Tetragonal BaMn2C2 from first principles

The starting structure is a guess, made by putting other elements into a structure that a learned potential had relaxed, and scaling its cell.

Method
The geometry is from PBEsol (Quantum ESPRESSO, 40 Ry cutoff) under symmetry constraints. Single-point runs followed with r2SCAN-L (VASP). Values from the machine-learned potential SevenNet-0 follow a separate relaxation.

Computing times, on virtual CPUs of a shared Intel Xeon server
Method | k-points | One run
PBEsol (Quantum ESPRESSO) | 11×11×11 | 1.9 min on 8 CPUs
r2SCAN-L (VASP) | 11×11×11 | not given
r2SCAN (VASP) | 11×11×11 | not given
SevenNet-0 | n/a | under 1 s on 1 CPU
PBEsol+DMFT (w2dynamics) | 10×10×10 | not given
One run is the wall time to compute the 5-atom cell from scratch, at fixed geometry with those k-points, plus any analysis of its bands, orbitals and charges, which differs between methods. DMFT's k-points and times are for primitive cells, which can have fewer atoms, and one run covers its bands and all the iterations of its loop.

The formation energy's elemental references include diamond-cubic C and antiferromagnetic fcc Mn. r2SCAN-L is an orbital-free form of r2SCAN, which takes the density's Laplacian in place of the kinetic energy density. The density of states is a broadened average over interpolated bands, and can be 20% or more from the value at the Fermi level itself. Bulk BaMn2C2 was computed with parallel spins. At its relaxed geometry under PBEsol, the lower of two antiparallel starts ends within 15 meV per magnetic atom, so the true order is left open.

Structure
The crystal is tetragonal (I4/mmm). Its primitive cell in extended XYZ format, in Å:
5
Lattice="-3.5614 0 0 0 3.5614 0 1.7807 -1.7807 -5.5943" pbc="T T T"
C -1.781 1.781 -2.083
C 0 0 -3.512
Mn -1.781 0 -2.797
Mn 0 1.781 -2.797
Ba 0 0 0

Properties
Formation energy (eV/atom): PBEsol gives −0.121, SevenNet-0 gives −0.146
Spin moment per atom (μB): PBEsol gives 0.38, r2SCAN-L gives 0.49
Volume per atom (Å³): PBEsol gives 14.19, SevenNet-0 gives 14.53
Bulk modulus (GPa): SevenNet-0 gives 71
Density of states at E_F (states/eV per atom): PBEsol gives 0.70, r2SCAN-L gives 0.55
Highest phonon at Γ (cm⁻¹): SevenNet-0 gives 522

It has no band gap in PBEsol, and the states at the Fermi level are mainly Mn d. Dynamical mean-field theory (PBEsol+DMFT in w2dynamics; U = 6 eV and J = 0.76 eV on Mn d) describes the paramagnet at 600 K. Such results depend on U and J. The paramagnet is a metal whose quasiparticles are damped, so its mass enhancement is rough. It has a mass enhancement of 1.8 and no large unscreened d moment.

Stability
At 0 K, PBEsol in the program VASP finds no imaginary vibration at the zone centre.